Relaxed structures: Fm-3m KF(100) on Fm-3m CaF2(110)

3 cells of KF(100) on 2 of CaF2(110), with [011] along [1-10]; the film is strained by +2.9% and −3.0% in the plane and +0.2% along its normal. The learned potential PET-MAD placed the film on the substrate, for up to three pairs of terminations. DFT then relaxed up to 6 Å on each side of the interface, with the rest of the substrate held and the rest of the film rigid, and the same atoms of each slab alone.

The interface (20 Ca, 61 F and 21 K atoms), relaxed in r2SCAN+rVV10:
102
Lattice="3.8374 0 0 0 10.8537 0 0 0 50.4" pbc="T T F"
F 0.003 1.426 7.354
F 0.003 4 7.362
F 0.003 6.853 7.354
F 0.003 9.427 7.362
Ca 1.921 2.713 7.542
Ca 1.921 8.14 7.542
Ca 0.001 0 9.213
Ca 0.001 5.427 9.213
F 1.921 1.349 9.317
F 1.921 4.078 9.318
F 1.921 6.775 9.317
F 1.921 9.505 9.318
F 0.001 1.355 11.2
Ca 1.919 2.713 11.236
F 0.001 4.071 11.201
F 0.001 6.782 11.2
Ca 1.919 8.14 11.236
F 0.001 9.498 11.201
Ca 0 0 13.13
F 1.919 1.357 13.13
F 1.919 4.07 13.13
Ca 0 5.427 13.13
F 1.919 6.784 13.13
F 1.919 9.497 13.13
F 0 1.357 15.049
Ca 1.919 2.713 15.049
F 0 4.07 15.049
F 0 6.784 15.049
Ca 1.919 8.14 15.049
F 0 9.497 15.049
Ca 0 0 16.967
F 1.919 1.357 16.967
F 1.919 4.07 16.967
Ca 0 5.427 16.967
F 1.919 6.784 16.967
F 1.919 9.497 16.967
F 0 1.357 18.886
Ca 1.919 2.713 18.886
F 0 4.07 18.886
F 0 6.784 18.886
Ca 1.919 8.14 18.886
F 0 9.497 18.886
F 1.919 1.343 20.784
F 1.919 4.082 20.785
Ca 0 5.447 20.791
F 1.919 6.796 20.829
F 1.919 9.482 20.828
Ca 0 10.831 20.79
F 0.002 1.369 22.667
Ca 1.92 2.711 22.693
F 0.002 4.055 22.668
F 0.002 6.78 22.747
F 0.002 9.495 22.744
Ca 1.92 8.137 22.836
Ca 0.003 0.08 24.541
Ca 0.002 5.339 24.544
F 1.921 1.358 24.58
F 1.921 4.061 24.584
F 1.921 6.685 24.702
F 1.921 9.588 24.698
F 0.005 0.702 26.811
K 1.92 2.701 26.779
F 0.004 4.694 26.813
K 1.924 9.781 27.248
K 1.923 6.457 27.254
F 0.005 8.118 27.438
F 1.934 2.701 29.615
K 0.014 0.901 29.703
K 0.015 4.498 29.697
F 1.934 6.275 29.855
K 0.015 8.127 29.922
F 1.933 9.978 29.853
F 0.027 0.889 32.445
K 1.946 2.697 32.445
F 0.027 4.506 32.445
K 1.946 6.315 32.445
F 0.027 8.124 32.445
K 1.946 9.933 32.445
K 0.027 0.889 35.089
F 1.946 2.697 35.089
K 0.027 4.506 35.089
F 1.946 6.315 35.089
K 0.027 8.124 35.089
F 1.946 9.933 35.089
F 0.027 0.889 37.734
K 1.946 2.697 37.734
F 0.027 4.506 37.734
K 1.946 6.315 37.734
F 0.027 8.124 37.734
K 1.946 9.933 37.734
K 0.037 0.896 40.379
F 1.949 2.703 40.392
K 0.037 4.514 40.379
F 1.949 6.321 40.392
K 0.037 8.132 40.379
F 1.949 9.939 40.392
F 0.028 0.887 43.002
K 1.947 2.697 43.026
F 0.028 4.505 43.002
K 1.947 6.315 43.026
F 0.028 8.123 43.002
K 1.947 9.933 43.026

The strained slab of Fm-3m KF(100) alone (21 F and 21 K atoms), relaxed in r2SCAN+rVV10:
42
Lattice="3.8374 0 0 0 10.8537 0 0 0 30.24" pbc="T T F"
F 0.035 0.887 7.202
K 1.954 2.696 7.183
F 0.035 4.505 7.202
K 1.954 6.314 7.183
F 0.035 8.123 7.202
K 1.954 9.932 7.183
K 0.035 0.887 9.832
F 1.954 2.697 9.824
K 0.035 4.505 9.832
F 1.954 6.315 9.824
K 0.035 8.123 9.832
F 1.954 9.933 9.824
F 0.035 0.887 12.476
K 1.954 2.696 12.476
F 0.035 4.505 12.476
K 1.954 6.314 12.476
F 0.035 8.123 12.476
K 1.954 9.932 12.476
K 0.035 0.887 15.12
F 1.954 2.696 15.12
K 0.035 4.505 15.12
F 1.954 6.314 15.12
K 0.035 8.123 15.12
F 1.954 9.932 15.12
F 0.035 0.887 17.765
K 1.954 2.696 17.765
F 0.035 4.505 17.765
K 1.954 6.314 17.765
F 0.035 8.123 17.765
K 1.954 9.932 17.765
K 0.045 0.895 20.41
F 1.957 2.701 20.423
K 0.045 4.513 20.41
F 1.957 6.319 20.423
K 0.045 8.131 20.41
F 1.957 9.937 20.423
F 0.036 0.886 23.034
F 0.036 4.504 23.034
F 0.036 8.122 23.034
K 1.955 2.696 23.057
K 1.955 6.314 23.057
K 1.955 9.932 23.057
